Relaxed crystal structures

Ba8Bi4O17 (Cm), relaxed in HSE06:
{"group": "Cm", "cell": {"a": 19.847, "b": 8.791, "c": 6.285, "beta": 107.65}, "sites": [["Ba", "2a", 0, 0, 0], ["Ba", "2a", 0.3592, 0, 0.3137], ["Ba", "4b", 0.0188, 0.2387, 0.5065], ["Ba", "4b", 0.1893, 0.2393, 0.1746], ["Ba", "4b", 0.3267, 0.2608, 0.7886], ["Bi", "2a", 0.1772, 0, 0.6559], ["Bi", "2a", 0.5131, 0, 0.0111], ["Bi", "2a", 0.672, 0, 0.6501], ["Bi", "2a", 0.8407, 0, 0.3353], ["O", "2a", 0.1132, 0, 0.3245], ["O", "2a", 0.0867, 0, 0.7651], ["O", "2a", 0.2669, 0, 0.5452], ["O", "2a", 0.2445, 0, 0.9837], ["O", "2a", 0.4616, 0, 0.6732], ["O", "2a", 0.5691, 0, 0.3637], ["O", "2a", 0.6076, 0, 0.9513], ["O", "2a", 0.739, 0, 0.4391], ["O", "2a", 0.7788, 0, 0.9921], ["O", "2a", 0.889, 0, 0.68], ["O", "2a", 0.9404, 0, 0.3005], ["O", "4b", 0.1743, 0.2418, 0.6546], ["O", "4b", 0.3293, 0.2692, 0.3409], ["O", "4b", 0.4658, 0.1963, 0.0623]]}

BaW2O6 (C2/m), relaxed in HSE06:
{"group": "C2/m", "cell": {"a": 5.089, "b": 8.863, "c": 6.043, "beta": 95}, "sites": [["Ba", "2a", 0, 0, 0], ["W", "4h", 0, 0.3561, 0.5], ["O", "4i", 0.3784, 0, 0.7157], ["O", "8j", 0.1889, 0.1875, 0.3241]]}

BaW2O6 (Cmcm), relaxed in HSE06:
{"group": "Cmcm", "cell": {"a": 5.849, "b": 11.168, "c": 7.69}, "sites": [["Ba", "4c", 0, 0.0818, 0.25], ["W", "8f", 0, 0.3603, 0.002], ["O", "4c", 0, 0.3575, 0.25], ["O", "4c", 0, 0.637, 0.25], ["O", "8d", 0.25, 0.25, 0], ["O", "8e", 0.2837, 0, 0]]}

Bi4O4Se3 (Amm2), relaxed in HSE06:
{"group": "Amm2", "cell": {"a": 8.345, "b": 3.903, "c": 13.306}, "sites": [["Bi", "2a", 0, 0, 0], ["Bi", "2b", 0.5, 0, 0.016], ["Bi", "4c", 0.2314, 0, 0.687], ["O", "2a", 0, 0, 0.5812], ["O", "2b", 0.5, 0, 0.6097], ["O", "4c", 0.2399, 0, 0.0835], ["Se", "2a", 0, 0, 0.2942], ["Se", "4c", 0.3553, 0, 0.3495]]}

Bi6MoO12 (R-3), relaxed in HSE06:
{"group": "R-3", "cell": {"a": 10.476, "c": 9.342}, "sites": [["Bi", "18f", 0.0465, 0.2338, 0.6624], ["Mo", "3a", 0, 0, 0], ["O", "18f", 0.0399, 0.1664, 0.884], ["O", "18f", 0.0391, 0.1966, 0.3848]]}

BaZn2O3 (Immm), relaxed in HSE06:
{"group": "Immm", "cell": {"a": 3.518, "b": 4.321, "c": 10.505}, "sites": [["Ba", "2a", 0, 0, 0], ["Zn", "4i", 0, 0, 0.3111], ["O", "2c", 0.5, 0.5, 0], ["O", "4j", 0.5, 0, 0.2131]]}

BaZn2O3 (Cmc21), relaxed in HSE06:
{"group": "Cmc2_1", "cell": {"a": 10.632, "b": 6.082, "c": 5.583}, "sites": [["Ba", "4a", 0, 0.2934, 0.97], ["Zn", "8b", 0.1781, 0.8323, -0.0179], ["O", "8b", 0.2089, 0.8792, 0.3278], ["O", "4a", 0, 0.2673, 0.4532]]}

BaMg2O3 (Cmc21), relaxed in HSE06:
{"group": "Cmc2_1", "cell": {"a": 10.7, "b": 6.076, "c": 5.563}, "sites": [["Ba", "4a", 0, 0.2977, 0.97], ["Mg", "8b", 0.1788, 0.8359, 0.9859], ["O", "8b", 0.2082, 0.8757, 0.3333], ["O", "4a", 0, 0.2558, 0.458]]}

Ba3Mo2O9 (R-3c), relaxed in HSE06:
{"group": "R-3c", "cell": {"a": 10.123, "c": 14.031}, "sites": [["Ba", "18e", 0.3248, 0, 0.25], ["Mo", "12c", 0, 0, 0.1451], ["O", "18e", 0.8547, 0, 0.25], ["O", "36f", 0.0004, 0.1598, 0.4083]]}
